Relaxed structures from a DFT study of atomic O adsorbed on Si-terminated hexagonal MoSi2(10-11)

They can include metastable forms and reference structures, such as a clean host or a free molecule. Learned potentials proposed many of the starting structures, and made any amorphous part.

A slab (Mo18OSi42), relaxed in rev-vdW-DF2 with the first 27 atoms held:
61
Lattice="10.3614 0 0 -1.1248 10.3002 0 0 0 20" pbc="T T F"
Si 4.466 0.665 6
Si 9.451 2.389 6.018
Si 7.545 4.098 6
Si 2.169 5.822 6.018
Si 0.262 7.532 6
Si 5.248 9.255 6.018
Si 1.502 1.751 6.596
Si 4.58 5.184 6.596
Si 7.659 8.617 6.596
Si 7.383 1.099 7.139
Mo 5.476 2.832 7.148
Si 0.1 4.532 7.139
Mo 8.555 6.265 7.148
Si 3.179 7.965 7.139
Mo 1.273 9.699 7.148
Mo 9.818 0.487 7.717
Mo 2.536 3.92 7.717
Mo 5.614 7.354 7.717
Si 3.408 1.566 8.296
Mo 8.417 3.292 8.287
Si 6.487 4.999 8.296
Mo 1.134 6.726 8.287
Si -0.796 8.433 8.296
Mo 4.213 10.159 8.287
Si 0.491 2.657 8.839
Si 3.57 6.09 8.839
Si 6.649 9.524 8.839
Si 1.389 0.373 9.375
Si 6.36 2.103 9.431
Si 4.471 3.81 9.375
Si 9.445 5.54 9.429
Si 7.547 7.237 9.377
Si 2.157 8.974 9.427
Si 8.766 1.481 10.089
Si 1.482 4.91 10.075
Si 4.552 8.354 10.077
Mo 2.34 2.555 10.474
Mo 5.423 5.99 10.493
Mo 8.502 9.425 10.474
Si 4.276 0.845 10.596
Si 7.356 4.271 10.566
Si 0.069 7.706 10.588
Mo 6.711 0.196 11.195
Mo 9.787 3.62 11.165
Mo 2.483 7.064 11.172
Mo 5.262 3.058 11.623
Mo 8.337 6.482 11.624
Mo 1.062 9.92 11.615
Si 0.321 1.277 11.833
Si 3.355 4.679 11.801
Si 6.506 8.162 11.795
Si 7.661 2.433 12.238
Si 0.37 5.837 12.234
Si 3.449 9.279 12.271
Si 4.524 6.984 12.731
Si 8.79 0.018 12.832
Si 3.217 1.749 12.83
Si 1.482 3.444 12.833
Si 9.395 8.601 12.831
Si 6.345 5.163 12.881
O 5.227 6.035 13.913

A slab (Mo18OSi42), relaxed in rev-vdW-DF2 with the first 27 atoms held:
61
Lattice="10.3614 0 0 -1.1248 10.3002 0 0 0 20" pbc="T T F"
Si 4.466 0.665 6
Si 9.451 2.389 6.018
Si 7.545 4.098 6
Si 2.169 5.822 6.018
Si 0.262 7.532 6
Si 5.248 9.255 6.018
Si 1.502 1.751 6.596
Si 4.58 5.184 6.596
Si 7.659 8.617 6.596
Si 7.383 1.099 7.139
Mo 5.476 2.832 7.148
Si 0.1 4.532 7.139
Mo 8.555 6.265 7.148
Si 3.179 7.965 7.139
Mo 1.273 9.699 7.148
Mo 9.818 0.487 7.717
Mo 2.536 3.92 7.717
Mo 5.614 7.354 7.717
Si 3.408 1.566 8.296
Mo 8.417 3.292 8.287
Si 6.487 4.999 8.296
Mo 1.134 6.726 8.287
Si -0.796 8.433 8.296
Mo 4.213 10.159 8.287
Si 0.491 2.657 8.839
Si 3.57 6.09 8.839
Si 6.649 9.524 8.839
Si 1.39 0.371 9.367
Si 6.366 2.105 9.416
Si 4.472 3.806 9.375
Si 9.444 5.541 9.443
Si 7.553 7.228 9.395
Si 2.153 8.97 9.421
Si 8.772 1.472 10.077
Si 1.48 4.909 10.068
Si 4.547 8.347 10.067
Mo 2.349 2.556 10.478
Mo 5.442 5.995 10.483
Mo 8.491 9.407 10.483
Si 4.269 0.826 10.579
Si 7.353 4.256 10.564
Si 0.07 7.696 10.596
Mo 6.699 0.213 11.175
Mo 9.8 3.586 11.173
Mo 2.505 7.056 11.155
Mo 5.253 3.048 11.626
Mo 1.061 9.918 11.604
Mo 8.345 6.492 11.716
Si 0.334 1.262 11.821
Si 3.327 4.693 11.829
Si 6.426 8.183 11.773
Si 7.675 2.408 12.227
Si 0.408 5.824 12.245
Si 3.448 9.275 12.253
Si 3.22 1.722 12.829
Si 4.495 6.925 12.841
Si -0.925 8.65 12.829
Si 7.607 10.281 12.834
Si 1.489 3.429 12.853
Si 5.963 5.051 12.911
O 7.455 5.605 13.325

A slab (Mo18OSi42), relaxed in rev-vdW-DF2 with the first 27 atoms held:
61
Lattice="10.3614 0 0 -1.1248 10.3002 0 0 0 20" pbc="T T F"
Si 4.466 0.665 6
Si 9.451 2.389 6.018
Si 7.545 4.098 6
Si 2.169 5.822 6.018
Si 0.262 7.532 6
Si 5.248 9.255 6.018
Si 1.502 1.751 6.596
Si 4.58 5.184 6.596
Si 7.659 8.617 6.596
Si 7.383 1.099 7.139
Mo 5.476 2.832 7.148
Si 0.1 4.532 7.139
Mo 8.555 6.265 7.148
Si 3.179 7.965 7.139
Mo 1.273 9.699 7.148
Mo 9.818 0.487 7.717
Mo 2.536 3.92 7.717
Mo 5.614 7.354 7.717
Si 3.408 1.566 8.296
Mo 8.417 3.292 8.287
Si 6.487 4.999 8.296
Mo 1.134 6.726 8.287
Si -0.796 8.433 8.296
Mo 4.213 10.159 8.287
Si 0.491 2.657 8.839
Si 3.57 6.09 8.839
Si 6.649 9.524 8.839
Si 1.389 0.378 9.375
Si 6.36 2.103 9.434
Si 4.479 3.8 9.359
Si 9.435 5.542 9.437
Si 7.554 7.236 9.373
Si 2.149 8.992 9.422
Si 8.754 1.462 10.063
Si 1.455 4.922 10.129
Si 4.552 8.354 10.078
Mo 2.344 2.575 10.476
Mo 5.438 6.001 10.458
Mo 8.505 9.415 10.473
Si 4.264 0.864 10.618
Si 7.352 4.279 10.591
Si 0.075 7.692 10.639
Mo 9.765 3.576 11.145
Mo 2.518 7.08 11.148
Mo 6.7 0.181 11.179
Mo 5.247 3.077 11.633
Mo 8.343 6.495 11.617
Mo 1.051 9.947 11.628
Si 3.467 4.77 11.678
Si 0.269 1.246 11.791
Si 6.475 8.137 11.797
Si 7.645 2.41 12.228
Si 3.454 9.283 12.228
Si 0.328 5.725 12.335
Si 6.333 5.195 12.837
Si 4.528 6.839 12.813
Si 9.388 8.592 12.841
Si 7.626 10.274 12.83
Si 3.109 1.852 12.899
Si 1.239 3.382 12.95
O 1.213 4.956 13.605

A slab (Mo18OSi42), relaxed in rev-vdW-DF2 with the first 27 atoms held:
61
Lattice="10.3614 0 0 -1.1248 10.3002 0 0 0 20" pbc="T T F"
Si 4.466 0.665 6
Si 9.451 2.389 6.018
Si 7.545 4.098 6
Si 2.169 5.822 6.018
Si 0.262 7.532 6
Si 5.248 9.255 6.018
Si 1.502 1.751 6.596
Si 4.58 5.184 6.596
Si 7.659 8.617 6.596
Si 7.383 1.099 7.139
Mo 5.476 2.832 7.148
Si 0.1 4.532 7.139
Mo 8.555 6.265 7.148
Si 3.179 7.965 7.139
Mo 1.273 9.699 7.148
Mo 9.818 0.487 7.717
Mo 2.536 3.92 7.717
Mo 5.614 7.354 7.717
Si 3.408 1.566 8.296
Mo 8.417 3.292 8.287
Si 6.487 4.999 8.296
Mo 1.134 6.726 8.287
Si -0.796 8.433 8.296
Mo 4.213 10.159 8.287
Si 0.491 2.657 8.839
Si 3.57 6.09 8.839
Si 6.649 9.524 8.839
Si 1.386 0.376 9.352
Si 6.37 2.116 9.42
Si 4.465 3.812 9.38
Si 9.45 5.532 9.433
Si 7.549 7.238 9.367
Si 2.149 8.96 9.425
Si 8.772 1.488 10.083
Si 1.5 4.914 10.109
Si 4.565 8.338 10.07
Si 4.271 0.836 10.524
Mo 2.354 2.542 10.495
Mo 5.421 5.991 10.479
Mo 8.499 9.426 10.478
Si 7.371 4.279 10.592
Si 0.071 7.71 10.579
Mo 6.698 0.21 11.152
Mo 9.804 3.632 11.21
Mo 2.506 7.078 11.214
Mo 5.285 3.057 11.604
Mo 8.332 6.501 11.604
Mo 0.997 9.888 11.573
Si 0.29 1.264 11.821
Si 3.384 4.707 11.867
Si 6.449 8.153 11.86
Si 7.677 2.406 12.232
Si 0.373 5.896 12.248
Si 3.413 9.389 12.283
Si 8.732 0.007 12.825
Si 6.312 5.176 12.824
Si 9.334 8.604 12.844
Si 1.549 3.36 12.855
Si 4.588 6.896 12.857
Si 3.467 1.877 12.962
O 3.474 0.152 13.292
